Relaxed surfaces of Bi8Se9 (R-3m)

Miller indices refer to the conventional cell with roughly a = 4.2 Å, c = 102.7 Å. A slab's termination, or an adsorbate's site, needn't be the most stable one. Unless it was free, the lattice is the bulk crystal's, which may come from another functional.

A (0 1 -1 17) slab (24 Bi and 27 Se atoms), relaxed in RPBE with the first 17 atoms held:
51
Lattice="4.1903 0 0 2.0951 39.1099 0 0 0 21.2015" pbc="T T F"
Se 2.095 22.318 10.317
Se 4.19 10.903 10.372
Se 4.19 38.603 10.429
Se 2.095 18.092 10.549
Bi 4.19 20.328 10.509
Bi 2.095 4.402 10.619
Se 4.19 6.673 10.601
Bi 2.095 8.944 10.583
Bi 4.19 15.802 10.555
Bi 4.19 25.133 10.635
Bi 2.095 27.323 10.566
Bi 2.095 36.654 10.646
Bi 2.095 32.128 10.693
Se 4.19 34.364 10.653
Se 4.19 2.443 10.83
Se 2.095 13.853 10.773
Se 4.19 30.138 10.885
Se 4.19 1.328 7.046
Se 2.095 12.766 7.049
Bi 2.095 22.5 7.441
Se 4.19 24.389 7.441
Bi 2.095 27.277 7.399
Bi 4.19 11.023 7.506
Bi 4.19 38.729 7.534
Bi 4.19 6.43 7.641
Se 2.095 8.523 7.594
Se 4.19 15.96 7.611
Bi 2.095 17.876 7.551
Se 4.19 20.153 7.565
Bi 4.19 34.165 7.671
Se 2.095 36.207 7.7
Se 2.095 4.43 7.756
Bi 4.19 29.405 7.835
Se 2.095 32.12 7.756
Se 2.095 8.916 13.446
Se 4.19 20.336 13.445
Bi 2.095 23.051 13.366
Se 4.19 16.249 13.501
Bi 2.095 18.29 13.531
Se 2.095 4.823 13.607
Bi 4.19 6.916 13.561
Se 2.095 32.303 13.637
Se 2.095 36.496 13.591
Bi 4.19 2.323 13.696
Bi 2.095 13.727 13.668
Bi 4.19 34.58 13.651
Bi 4.19 25.179 13.803
Se 2.095 28.066 13.76
Bi 4.19 29.956 13.761
Se 2.095 0.58 14.152
Se 4.19 12.018 14.155

A (0 1 -1 17) slab with N added as an adsorbate (48 Bi, 1 N and 54 Se atoms), relaxed in RPBE with the first 68 atoms held:
103
Lattice="8.3806 0 0 2.0951 39.1099 0 0 0 21.2015" pbc="T T F"
Se 4.19 1.328 5.796
Se 8.381 1.328 5.796
Se 2.095 12.766 5.799
Se 6.285 12.766 5.799
Bi 2.095 27.277 6.149
Bi 6.285 27.277 6.149
Bi 2.095 22.5 6.191
Bi 6.285 22.5 6.191
Se 4.19 24.389 6.191
Se 8.381 24.389 6.191
Se 2.095 8.523 6.344
Se 6.285 8.523 6.344
Bi 4.19 11.023 6.256
Bi 8.381 11.023 6.256
Bi 2.095 17.876 6.301
Bi 6.285 17.876 6.301
Se 4.19 20.153 6.315
Se 8.381 20.153 6.315
Bi 4.19 38.729 6.284
Bi 8.381 38.729 6.284
Bi 4.19 6.43 6.391
Bi 8.381 6.43 6.391
Se 4.19 15.96 6.361
Se 8.381 15.96 6.361
Bi 4.19 34.165 6.421
Bi 8.381 34.165 6.421
Se 2.095 4.43 6.506
Se 6.285 4.43 6.506
Se 2.095 32.12 6.506
Se 6.285 32.12 6.506
Se 2.095 36.207 6.45
Se 6.285 36.207 6.45
Bi 4.19 29.405 6.585
Bi 8.381 29.405 6.585
Se 4.19 10.903 9.122
Se 8.381 10.903 9.122
Se 2.095 22.318 9.067
Se 6.285 22.318 9.067
Se 4.19 38.603 9.179
Se 8.381 38.603 9.179
Bi 2.095 8.944 9.333
Bi 6.285 8.944 9.333
Bi 4.19 15.802 9.305
Bi 8.381 15.802 9.305
Se 2.095 18.092 9.299
Se 6.285 18.092 9.299
Bi 4.19 20.328 9.259
Bi 8.381 20.328 9.259
Bi 2.095 27.323 9.316
Bi 6.285 27.323 9.316
Bi 2.095 4.402 9.369
Bi 6.285 4.402 9.369
Se 4.19 6.673 9.351
Se 8.381 6.673 9.351
Bi 4.19 25.133 9.385
Bi 8.381 25.133 9.385
Bi 2.095 32.128 9.443
Bi 6.285 32.128 9.443
Se 4.19 34.364 9.403
Se 8.381 34.364 9.403
Bi 2.095 36.654 9.396
Bi 6.285 36.654 9.396
Se 2.095 13.853 9.523
Se 6.285 13.853 9.523
Se 4.19 2.443 9.58
Se 8.381 2.443 9.58
Se 4.19 30.138 9.635
Se 8.381 30.138 9.635
N 4.186 19.708 11.705
Se 8.384 20.364 12.132
Bi 2.206 22.85 12.135
Bi 6.192 22.854 12.139
Se 2.096 8.924 12.194
Se 6.284 8.924 12.194
Se 8.38 16.396 12.212
Bi 4.19 6.919 12.309
Bi 8.381 6.921 12.308
Se 4.191 16.24 12.274
Se 2.095 36.493 12.339
Se 6.286 36.493 12.339
Bi 4.19 2.327 12.444
Bi 8.381 2.328 12.444
Se 2.095 4.829 12.36
Se 6.286 4.829 12.36
Bi 2.072 13.774 12.421
Bi 6.307 13.774 12.42
Bi 2.251 18.405 12.395
Bi 6.122 18.4 12.39
Se 2.097 32.297 12.389
Se 6.285 32.297 12.389
Bi 4.191 34.572 12.401
Bi 8.381 34.57 12.401
Bi 8.39 24.898 12.539
Bi 4.197 25.118 12.502
Se 2.092 28.048 12.516
Se 6.292 28.048 12.516
Bi 4.192 29.926 12.507
Bi 8.382 29.941 12.511
Se 2.095 0.582 12.901
Se 6.286 0.583 12.902
Se 8.381 12.046 12.916
Se 4.19 12.093 12.932
Se 4.184 20.506 13.442

A (0 1 -1 17) slab with N added as an adsorbate (48 Bi, 1 N and 54 Se atoms), relaxed in RPBE with the first 68 atoms held:
103
Lattice="8.3806 0 0 2.0951 39.1099 0 0 0 21.2015" pbc="T T F"
Se 4.19 1.328 5.796
Se 8.381 1.328 5.796
Se 2.095 12.766 5.799
Se 6.285 12.766 5.799
Bi 2.095 27.277 6.149
Bi 6.285 27.277 6.149
Bi 2.095 22.5 6.191
Bi 6.285 22.5 6.191
Se 4.19 24.389 6.191
Se 8.381 24.389 6.191
Se 2.095 8.523 6.344
Se 6.285 8.523 6.344
Bi 4.19 11.023 6.256
Bi 8.381 11.023 6.256
Bi 2.095 17.876 6.301
Bi 6.285 17.876 6.301
Se 4.19 20.153 6.315
Se 8.381 20.153 6.315
Bi 4.19 38.729 6.284
Bi 8.381 38.729 6.284
Bi 4.19 6.43 6.391
Bi 8.381 6.43 6.391
Se 4.19 15.96 6.361
Se 8.381 15.96 6.361
Bi 4.19 34.165 6.421
Bi 8.381 34.165 6.421
Se 2.095 4.43 6.506
Se 6.285 4.43 6.506
Se 2.095 32.12 6.506
Se 6.285 32.12 6.506
Se 2.095 36.207 6.45
Se 6.285 36.207 6.45
Bi 4.19 29.405 6.585
Bi 8.381 29.405 6.585
Se 4.19 10.903 9.122
Se 8.381 10.903 9.122
Se 2.095 22.318 9.067
Se 6.285 22.318 9.067
Se 4.19 38.603 9.179
Se 8.381 38.603 9.179
Bi 2.095 8.944 9.333
Bi 6.285 8.944 9.333
Bi 4.19 15.802 9.305
Bi 8.381 15.802 9.305
Se 2.095 18.092 9.299
Se 6.285 18.092 9.299
Bi 4.19 20.328 9.259
Bi 8.381 20.328 9.259
Bi 2.095 27.323 9.316
Bi 6.285 27.323 9.316
Bi 2.095 4.402 9.369
Bi 6.285 4.402 9.369
Se 4.19 6.673 9.351
Se 8.381 6.673 9.351
Bi 4.19 25.133 9.385
Bi 8.381 25.133 9.385
Bi 2.095 32.128 9.443
Bi 6.285 32.128 9.443
Se 4.19 34.364 9.403
Se 8.381 34.364 9.403
Bi 2.095 36.654 9.396
Bi 6.285 36.654 9.396
Se 2.095 13.853 9.523
Se 6.285 13.853 9.523
Se 4.19 2.443 9.58
Se 8.381 2.443 9.58
Se 4.19 30.138 9.635
Se 8.381 30.138 9.635
Se 2.096 8.927 12.198
Se 6.286 8.927 12.198
Se 4.134 20.517 12.219
Se 8.439 20.656 12.247
Bi 1.988 22.894 12.169
Bi 4.191 6.922 12.311
Bi 8.381 6.928 12.312
Se 8.339 16.362 12.294
Bi 6.25 18.268 12.295
Bi 2.086 18.535 12.314
Bi 4.194 2.338 12.442
Bi 8.384 2.339 12.443
Se 2.098 4.83 12.366
Se 6.286 4.83 12.365
Bi 2.08 13.794 12.425
Bi 6.286 13.82 12.411
Se 4.192 16.411 12.351
Bi 4.978 24.282 12.351
Se 2.138 32.366 12.438
Bi 4.167 34.686 12.436
Bi 8.407 34.68 12.433
Se 2.111 36.574 12.397
Se 6.307 36.558 12.37
Bi 7.925 25.68 12.494
Se 2.163 27.992 12.547
Bi 4.211 30.105 12.539
Se 6.324 32.249 12.483
Bi 8.316 30.166 12.605
Se 2.098 0.592 12.91
Se 6.291 0.593 12.911
Se 8.378 12.11 12.941
Se 4.17 12.123 12.954
Se 6.319 28.284 13.052
N 9.6 24.458 13.532
Bi 2.875 25.785 14.143

A (0 1 -1 17) slab with N added as an adsorbate (48 Bi, 1 N and 54 Se atoms), relaxed in RPBE with the first 68 atoms held:
103
Lattice="8.3806 0 0 2.0951 39.1099 0 0 0 21.2015" pbc="T T F"
Se 4.19 1.328 5.796
Se 8.381 1.328 5.796
Se 2.095 12.766 5.799
Se 6.285 12.766 5.799
Bi 2.095 27.277 6.149
Bi 6.285 27.277 6.149
Bi 2.095 22.5 6.191
Bi 6.285 22.5 6.191
Se 4.19 24.389 6.191
Se 8.381 24.389 6.191
Se 2.095 8.523 6.344
Se 6.285 8.523 6.344
Bi 4.19 11.023 6.256
Bi 8.381 11.023 6.256
Bi 2.095 17.876 6.301
Bi 6.285 17.876 6.301
Se 4.19 20.153 6.315
Se 8.381 20.153 6.315
Bi 4.19 38.729 6.284
Bi 8.381 38.729 6.284
Bi 4.19 6.43 6.391
Bi 8.381 6.43 6.391
Se 4.19 15.96 6.361
Se 8.381 15.96 6.361
Bi 4.19 34.165 6.421
Bi 8.381 34.165 6.421
Se 2.095 4.43 6.506
Se 6.285 4.43 6.506
Se 2.095 32.12 6.506
Se 6.285 32.12 6.506
Se 2.095 36.207 6.45
Se 6.285 36.207 6.45
Bi 4.19 29.405 6.585
Bi 8.381 29.405 6.585
Se 4.19 10.903 9.122
Se 8.381 10.903 9.122
Se 2.095 22.318 9.067
Se 6.285 22.318 9.067
Se 4.19 38.603 9.179
Se 8.381 38.603 9.179
Bi 2.095 8.944 9.333
Bi 6.285 8.944 9.333
Bi 4.19 15.802 9.305
Bi 8.381 15.802 9.305
Se 2.095 18.092 9.299
Se 6.285 18.092 9.299
Bi 4.19 20.328 9.259
Bi 8.381 20.328 9.259
Bi 2.095 27.323 9.316
Bi 6.285 27.323 9.316
Bi 2.095 4.402 9.369
Bi 6.285 4.402 9.369
Se 4.19 6.673 9.351
Se 8.381 6.673 9.351
Bi 4.19 25.133 9.385
Bi 8.381 25.133 9.385
Bi 2.095 32.128 9.443
Bi 6.285 32.128 9.443
Se 4.19 34.364 9.403
Se 8.381 34.364 9.403
Bi 2.095 36.654 9.396
Bi 6.285 36.654 9.396
Se 2.095 13.853 9.523
Se 6.285 13.853 9.523
Se 4.19 2.443 9.58
Se 8.381 2.443 9.58
Se 4.19 30.138 9.635
Se 8.381 30.138 9.635
Bi 2.085 23.046 12.122
Bi 6.281 23.041 12.117
Se 2.1 8.934 12.2
Se 6.297 8.933 12.196
Se 4.186 20.336 12.195
Se 8.377 20.335 12.196
Bi 4.194 6.934 12.311
Bi 8.391 6.942 12.312
Se 4.188 16.243 12.255
Se 8.378 16.243 12.255
Bi 2.094 18.288 12.277
Bi 6.284 18.289 12.278
Bi 4.229 2.373 12.435
Bi 8.39 2.378 12.446
Se 2.113 4.846 12.362
Se 6.291 4.842 12.367
Bi 2.095 13.726 12.417
Bi 6.285 13.725 12.416
Se 2.043 32.261 12.39
Se 6.2 32.285 12.399
Se 2.565 36.952 12.372
Se 2.063 28.036 12.496
Se 6.265 28.044 12.511
Bi 8.391 29.903 12.498
Bi 4.213 29.972 12.522
Bi 4.188 34.61 12.465
Se 6.716 36.201 12.509
Bi 4.185 25.168 12.551
Bi 8.371 25.175 12.551
Se 6.318 0.622 12.921
Se 4.19 12.02 12.919
Se 8.38 12.02 12.92
Se 2.119 0.651 12.954
N 2.044 35.47 13.371
Bi 8.541 34.414 13.51

A (0 1 -1 17) slab (48 Bi and 54 Se atoms), relaxed in RPBE with the first 68 atoms held:
102
Lattice="8.3806 0 0 2.0951 39.1099 0 0 0 21.2015" pbc="T T F"
Se 4.19 1.328 5.796
Se 8.381 1.328 5.796
Se 2.095 12.766 5.799
Se 6.285 12.766 5.799
Bi 2.095 27.277 6.149
Bi 6.285 27.277 6.149
Bi 2.095 22.5 6.191
Bi 6.285 22.5 6.191
Se 4.19 24.389 6.191
Se 8.381 24.389 6.191
Se 2.095 8.523 6.344
Se 6.285 8.523 6.344
Bi 4.19 11.023 6.256
Bi 8.381 11.023 6.256
Bi 2.095 17.876 6.301
Bi 6.285 17.876 6.301
Se 4.19 20.153 6.315
Se 8.381 20.153 6.315
Bi 4.19 38.729 6.284
Bi 8.381 38.729 6.284
Bi 4.19 6.43 6.391
Bi 8.381 6.43 6.391
Se 4.19 15.96 6.361
Se 8.381 15.96 6.361
Bi 4.19 34.165 6.421
Bi 8.381 34.165 6.421
Se 2.095 4.43 6.506
Se 6.285 4.43 6.506
Se 2.095 32.12 6.506
Se 6.285 32.12 6.506
Se 2.095 36.207 6.45
Se 6.285 36.207 6.45
Bi 4.19 29.405 6.585
Bi 8.381 29.405 6.585
Se 4.19 10.903 9.122
Se 8.381 10.903 9.122
Se 2.095 22.318 9.067
Se 6.285 22.318 9.067
Se 4.19 38.603 9.179
Se 8.381 38.603 9.179
Bi 2.095 8.944 9.333
Bi 6.285 8.944 9.333
Bi 4.19 15.802 9.305
Bi 8.381 15.802 9.305
Se 2.095 18.092 9.299
Se 6.285 18.092 9.299
Bi 4.19 20.328 9.259
Bi 8.381 20.328 9.259
Bi 2.095 27.323 9.316
Bi 6.285 27.323 9.316
Bi 2.095 4.402 9.369
Bi 6.285 4.402 9.369
Se 4.19 6.673 9.351
Se 8.381 6.673 9.351
Bi 4.19 25.133 9.385
Bi 8.381 25.133 9.385
Bi 2.095 32.128 9.443
Bi 6.285 32.128 9.443
Se 4.19 34.364 9.403
Se 8.381 34.364 9.403
Bi 2.095 36.654 9.396
Bi 6.285 36.654 9.396
Se 2.095 13.853 9.523
Se 6.285 13.853 9.523
Se 4.19 2.443 9.58
Se 8.381 2.443 9.58
Se 4.19 30.138 9.635
Se 8.381 30.138 9.635
Bi 2.097 23.043 12.128
Bi 6.283 23.042 12.118
Se 2.095 8.916 12.196
Se 6.286 8.915 12.195
Se 4.193 20.339 12.193
Se 8.381 20.335 12.194
Bi 4.192 6.913 12.308
Bi 8.383 6.913 12.307
Se 4.19 16.242 12.254
Se 8.382 16.243 12.254
Bi 2.096 18.284 12.276
Bi 6.286 18.29 12.277
Se 2.1 36.491 12.335
Se 6.29 36.489 12.335
Bi 4.19 2.321 12.443
Bi 8.382 2.323 12.443
Se 2.096 4.818 12.361
Se 6.285 4.82 12.361
Bi 2.095 13.722 12.416
Bi 6.285 13.718 12.415
Se 2.105 32.284 12.382
Se 6.288 32.295 12.387
Bi 4.2 34.576 12.403
Bi 8.386 34.561 12.401
Bi 4.191 25.173 12.547
Se 2.101 28.054 12.51
Se 6.295 28.055 12.503
Bi 4.195 29.947 12.506
Bi 8.39 29.95 12.513
Bi 8.38 25.169 12.551
Se 2.096 0.576 12.898
Se 6.286 0.577 12.901
Se 4.19 12.008 12.896
Se 8.38 12.008 12.894

A (0 1 -1 17) slab with C added as an adsorbate (48 Bi, 1 C and 54 Se atoms), relaxed in RPBE with the first 68 atoms held:
103
Lattice="8.3806 0 0 2.0951 39.1099 0 0 0 21.2015" pbc="T T F"
Se 4.19 1.328 5.796
Se 8.381 1.328 5.796
Se 2.095 12.766 5.799
Se 6.285 12.766 5.799
Bi 2.095 27.277 6.149
Bi 6.285 27.277 6.149
Bi 2.095 22.5 6.191
Bi 6.285 22.5 6.191
Se 4.19 24.389 6.191
Se 8.381 24.389 6.191
Se 2.095 8.523 6.344
Se 6.285 8.523 6.344
Bi 4.19 11.023 6.256
Bi 8.381 11.023 6.256
Bi 2.095 17.876 6.301
Bi 6.285 17.876 6.301
Se 4.19 20.153 6.315
Se 8.381 20.153 6.315
Bi 4.19 38.729 6.284
Bi 8.381 38.729 6.284
Bi 4.19 6.43 6.391
Bi 8.381 6.43 6.391
Se 4.19 15.96 6.361
Se 8.381 15.96 6.361
Bi 4.19 34.165 6.421
Bi 8.381 34.165 6.421
Se 2.095 4.43 6.506
Se 6.285 4.43 6.506
Se 2.095 32.12 6.506
Se 6.285 32.12 6.506
Se 2.095 36.207 6.45
Se 6.285 36.207 6.45
Bi 4.19 29.405 6.585
Bi 8.381 29.405 6.585
Se 4.19 10.903 9.122
Se 8.381 10.903 9.122
Se 2.095 22.318 9.067
Se 6.285 22.318 9.067
Se 4.19 38.603 9.179
Se 8.381 38.603 9.179
Bi 2.095 8.944 9.333
Bi 6.285 8.944 9.333
Bi 4.19 15.802 9.305
Bi 8.381 15.802 9.305
Se 2.095 18.092 9.299
Se 6.285 18.092 9.299
Bi 4.19 20.328 9.259
Bi 8.381 20.328 9.259
Bi 2.095 27.323 9.316
Bi 6.285 27.323 9.316
Bi 2.095 4.402 9.369
Bi 6.285 4.402 9.369
Se 4.19 6.673 9.351
Se 8.381 6.673 9.351
Bi 4.19 25.133 9.385
Bi 8.381 25.133 9.385
Bi 2.095 32.128 9.443
Bi 6.285 32.128 9.443
Se 4.19 34.364 9.403
Se 8.381 34.364 9.403
Bi 2.095 36.654 9.396
Bi 6.285 36.654 9.396
Se 2.095 13.853 9.523
Se 6.285 13.853 9.523
Se 4.19 2.443 9.58
Se 8.381 2.443 9.58
Se 4.19 30.138 9.635
Se 8.381 30.138 9.635
Bi 6.285 23.117 12.082
Se 2.094 8.921 12.198
Se 6.286 8.922 12.198
Bi 4.19 6.915 12.309
Bi 8.381 6.915 12.309
Se 4.212 16.318 12.339
Se 8.357 16.317 12.338
Bi 2.097 18.294 12.278
Se 4.158 20.46 12.305
Se 8.413 20.462 12.305
Se 2.095 36.504 12.347
Se 6.286 36.51 12.334
Bi 4.19 2.329 12.445
Bi 8.38 2.328 12.447
Se 2.096 4.832 12.366
Se 6.284 4.832 12.366
Bi 2.094 13.742 12.414
Bi 6.285 13.749 12.412
Bi 6.287 18.251 12.436
Se 2.097 32.317 12.392
Se 6.284 32.307 12.39
Bi 4.187 34.586 12.402
Bi 8.382 34.586 12.402
Se 2.095 28.076 12.539
Bi 4.201 29.962 12.51
Bi 8.37 29.96 12.511
Bi 4.007 25.15 12.592
Bi 8.562 25.151 12.591
Se 6.286 28.079 12.577
C 2.094 23.94 12.774
Se 2.095 0.588 12.912
Se 6.286 0.588 12.912
Se 4.185 12.052 12.918
Se 8.384 12.052 12.918
Bi 2.095 21.995 13.665

A (0 1 -1 17) slab with C added as an adsorbate (48 Bi, 1 C and 54 Se atoms), relaxed in RPBE with the first 68 atoms held:
103
Lattice="8.3806 0 0 2.0951 39.1099 0 0 0 21.2015" pbc="T T F"
Se 4.19 1.328 5.796
Se 8.381 1.328 5.796
Se 2.095 12.766 5.799
Se 6.285 12.766 5.799
Bi 2.095 27.277 6.149
Bi 6.285 27.277 6.149
Bi 2.095 22.5 6.191
Bi 6.285 22.5 6.191
Se 4.19 24.389 6.191
Se 8.381 24.389 6.191
Se 2.095 8.523 6.344
Se 6.285 8.523 6.344
Bi 4.19 11.023 6.256
Bi 8.381 11.023 6.256
Bi 2.095 17.876 6.301
Bi 6.285 17.876 6.301
Se 4.19 20.153 6.315
Se 8.381 20.153 6.315
Bi 4.19 38.729 6.284
Bi 8.381 38.729 6.284
Bi 4.19 6.43 6.391
Bi 8.381 6.43 6.391
Se 4.19 15.96 6.361
Se 8.381 15.96 6.361
Bi 4.19 34.165 6.421
Bi 8.381 34.165 6.421
Se 2.095 4.43 6.506
Se 6.285 4.43 6.506
Se 2.095 32.12 6.506
Se 6.285 32.12 6.506
Se 2.095 36.207 6.45
Se 6.285 36.207 6.45
Bi 4.19 29.405 6.585
Bi 8.381 29.405 6.585
Se 4.19 10.903 9.122
Se 8.381 10.903 9.122
Se 2.095 22.318 9.067
Se 6.285 22.318 9.067
Se 4.19 38.603 9.179
Se 8.381 38.603 9.179
Bi 2.095 8.944 9.333
Bi 6.285 8.944 9.333
Bi 4.19 15.802 9.305
Bi 8.381 15.802 9.305
Se 2.095 18.092 9.299
Se 6.285 18.092 9.299
Bi 4.19 20.328 9.259
Bi 8.381 20.328 9.259
Bi 2.095 27.323 9.316
Bi 6.285 27.323 9.316
Bi 2.095 4.402 9.369
Bi 6.285 4.402 9.369
Se 4.19 6.673 9.351
Se 8.381 6.673 9.351
Bi 4.19 25.133 9.385
Bi 8.381 25.133 9.385
Bi 2.095 32.128 9.443
Bi 6.285 32.128 9.443
Se 4.19 34.364 9.403
Se 8.381 34.364 9.403
Bi 2.095 36.654 9.396
Bi 6.285 36.654 9.396
Se 2.095 13.853 9.523
Se 6.285 13.853 9.523
Se 4.19 2.443 9.58
Se 8.381 2.443 9.58
Se 4.19 30.138 9.635
Se 8.381 30.138 9.635
C 4.204 24.365 11.739
Bi 6.113 23.07 12.117
Se 2.096 8.92 12.198
Se 6.288 8.92 12.197
Se 4.183 20.373 12.202
Se 8.371 20.417 12.176
Bi 2.331 23.137 12.174
Bi 4.192 6.92 12.31
Bi 8.383 6.92 12.31
Se 4.184 16.295 12.275
Se 8.376 16.278 12.269
Bi 2.084 18.315 12.282
Bi 6.302 18.33 12.288
Bi 4.198 2.335 12.441
Bi 8.386 2.336 12.442
Se 2.099 4.825 12.363
Se 6.288 4.826 12.364
Bi 6.284 13.749 12.418
Bi 2.095 13.75 12.419
Bi 4.944 26.478 12.377
Bi 4.137 34.738 12.449
Bi 8.389 34.678 12.433
Se 2.119 36.613 12.391
Se 6.276 36.558 12.381
Bi 8.379 25.25 12.488
Se 2.057 32.332 12.509
Se 6.38 32.355 12.453
Se 2.471 27.878 12.637
Bi 4.139 30.135 12.662
Bi 8.18 30.246 12.697
Se 2.104 0.595 12.913
Se 6.295 0.584 12.904
Se 4.188 12.042 12.91
Se 8.377 12.043 12.91
Se 6.199 28.898 14.157

A (0 1 -1 17) slab with C added as an adsorbate (48 Bi, 1 C and 54 Se atoms), relaxed in RPBE with the first 68 atoms held:
103
Lattice="8.3806 0 0 2.0951 39.1099 0 0 0 21.2015" pbc="T T F"
Se 4.19 1.328 5.796
Se 8.381 1.328 5.796
Se 2.095 12.766 5.799
Se 6.285 12.766 5.799
Bi 2.095 27.277 6.149
Bi 6.285 27.277 6.149
Bi 2.095 22.5 6.191
Bi 6.285 22.5 6.191
Se 4.19 24.389 6.191
Se 8.381 24.389 6.191
Se 2.095 8.523 6.344
Se 6.285 8.523 6.344
Bi 4.19 11.023 6.256
Bi 8.381 11.023 6.256
Bi 2.095 17.876 6.301
Bi 6.285 17.876 6.301
Se 4.19 20.153 6.315
Se 8.381 20.153 6.315
Bi 4.19 38.729 6.284
Bi 8.381 38.729 6.284
Bi 4.19 6.43 6.391
Bi 8.381 6.43 6.391
Se 4.19 15.96 6.361
Se 8.381 15.96 6.361
Bi 4.19 34.165 6.421
Bi 8.381 34.165 6.421
Se 2.095 4.43 6.506
Se 6.285 4.43 6.506
Se 2.095 32.12 6.506
Se 6.285 32.12 6.506
Se 2.095 36.207 6.45
Se 6.285 36.207 6.45
Bi 4.19 29.405 6.585
Bi 8.381 29.405 6.585
Se 4.19 10.903 9.122
Se 8.381 10.903 9.122
Se 2.095 22.318 9.067
Se 6.285 22.318 9.067
Se 4.19 38.603 9.179
Se 8.381 38.603 9.179
Bi 2.095 8.944 9.333
Bi 6.285 8.944 9.333
Bi 4.19 15.802 9.305
Bi 8.381 15.802 9.305
Se 2.095 18.092 9.299
Se 6.285 18.092 9.299
Bi 4.19 20.328 9.259
Bi 8.381 20.328 9.259
Bi 2.095 27.323 9.316
Bi 6.285 27.323 9.316
Bi 2.095 4.402 9.369
Bi 6.285 4.402 9.369
Se 4.19 6.673 9.351
Se 8.381 6.673 9.351
Bi 4.19 25.133 9.385
Bi 8.381 25.133 9.385
Bi 2.095 32.128 9.443
Bi 6.285 32.128 9.443
Se 4.19 34.364 9.403
Se 8.381 34.364 9.403
Bi 2.095 36.654 9.396
Bi 6.285 36.654 9.396
Se 2.095 13.853 9.523
Se 6.285 13.853 9.523
Se 4.19 2.443 9.58
Se 8.381 2.443 9.58
Se 4.19 30.138 9.635
Se 8.381 30.138 9.635
Bi 2.095 23.044 12.132
Bi 6.285 23.044 12.131
Se 2.095 8.935 12.229
Se 6.285 8.897 12.227
Se 4.19 20.332 12.2
Se 8.38 20.332 12.2
Bi 4.172 6.953 12.337
Bi 8.399 6.954 12.337
Se 4.19 16.235 12.256
Se 8.381 16.235 12.256
Bi 2.095 18.291 12.281
Bi 6.285 18.291 12.281
Se 2.103 36.503 12.341
Se 6.278 36.503 12.341
Bi 4.236 2.424 12.384
Bi 8.335 2.423 12.384
Se 2.095 4.801 12.387
Se 6.285 4.809 12.396
Bi 2.095 13.729 12.411
Bi 6.285 13.731 12.412
Se 2.087 32.317 12.396
Se 6.293 32.317 12.396
Bi 4.19 34.567 12.404
Bi 8.381 34.566 12.408
Bi 4.19 25.171 12.55
Bi 8.38 25.17 12.55
Se 2.097 28.07 12.527
Se 6.284 28.07 12.527
Bi 4.191 29.948 12.519
Bi 8.381 29.958 12.518
Se 6.284 0.622 12.852
C 2.095 1.217 12.912
Se 4.192 12.015 12.905
Se 8.38 12.015 12.905
Se 2.094 0.168 14.32

A (0 1 -1 17) slab (48 Bi and 54 Se atoms), relaxed in RPBE with the first 68 atoms held:
102
Lattice="8.3806 0 0 2.0951 39.1099 0 0 0 21.2015" pbc="T T F"
Se 4.19 1.328 5.796
Se 8.381 1.328 5.796
Se 2.095 12.766 5.799
Se 6.285 12.766 5.799
Bi 2.095 27.277 6.149
Bi 6.285 27.277 6.149
Bi 2.095 22.5 6.191
Bi 6.285 22.5 6.191
Se 4.19 24.389 6.191
Se 8.381 24.389 6.191
Se 2.095 8.523 6.344
Se 6.285 8.523 6.344
Bi 4.19 11.023 6.256
Bi 8.381 11.023 6.256
Bi 2.095 17.876 6.301
Bi 6.285 17.876 6.301
Se 4.19 20.153 6.315
Se 8.381 20.153 6.315
Bi 4.19 38.729 6.284
Bi 8.381 38.729 6.284
Bi 4.19 6.43 6.391
Bi 8.381 6.43 6.391
Se 4.19 15.96 6.361
Se 8.381 15.96 6.361
Bi 4.19 34.165 6.421
Bi 8.381 34.165 6.421
Se 2.095 4.43 6.506
Se 6.285 4.43 6.506
Se 2.095 32.12 6.506
Se 6.285 32.12 6.506
Se 2.095 36.207 6.45
Se 6.285 36.207 6.45
Bi 4.19 29.405 6.585
Bi 8.381 29.405 6.585
Se 4.19 10.903 9.122
Se 8.381 10.903 9.122
Se 2.095 22.318 9.067
Se 6.285 22.318 9.067
Se 4.19 38.603 9.179
Se 8.381 38.603 9.179
Bi 2.095 8.944 9.333
Bi 6.285 8.944 9.333
Bi 4.19 15.802 9.305
Bi 8.381 15.802 9.305
Se 2.095 18.092 9.299
Se 6.285 18.092 9.299
Bi 4.19 20.328 9.259
Bi 8.381 20.328 9.259
Bi 2.095 27.323 9.316
Bi 6.285 27.323 9.316
Bi 2.095 4.402 9.369
Bi 6.285 4.402 9.369
Se 4.19 6.673 9.351
Se 8.381 6.673 9.351
Bi 4.19 25.133 9.385
Bi 8.381 25.133 9.385
Bi 2.095 32.128 9.443
Bi 6.285 32.128 9.443
Se 4.19 34.364 9.403
Se 8.381 34.364 9.403
Bi 2.095 36.654 9.396
Bi 6.285 36.654 9.396
Se 2.095 13.853 9.523
Se 6.285 13.853 9.523
Se 4.19 2.443 9.58
Se 8.381 2.443 9.58
Se 4.19 30.138 9.635
Se 8.381 30.138 9.635
Bi 6.286 23.011 12.091
Se 2.095 8.921 12.195
Se 6.285 8.921 12.196
Se 4.146 20.41 12.183
Se 8.424 20.41 12.183
Bi 4.19 6.917 12.309
Bi 8.381 6.917 12.309
Se 4.207 16.292 12.271
Se 8.364 16.292 12.271
Bi 2.095 18.333 12.274
Bi 6.286 18.319 12.29
Se 2.095 36.505 12.336
Se 6.285 36.505 12.335
Bi 4.19 2.325 12.445
Bi 8.381 2.326 12.445
Se 2.095 4.828 12.362
Se 6.285 4.828 12.362
Bi 2.095 13.749 12.414
Bi 6.285 13.754 12.409
Se 2.095 32.315 12.387
Se 6.285 32.31 12.384
Bi 4.189 34.582 12.401
Bi 8.381 34.582 12.401
Bi 4.141 25.083 12.523
Bi 8.43 25.083 12.522
Se 2.095 28.071 12.518
Bi 4.194 29.951 12.512
Bi 8.377 29.951 12.512
Se 6.286 28.067 12.56
Se 2.095 0.581 12.903
Se 6.286 0.581 12.903
Se 4.188 12.043 12.901
Se 8.383 12.043 12.901
Bi 2.096 22.96 13.103
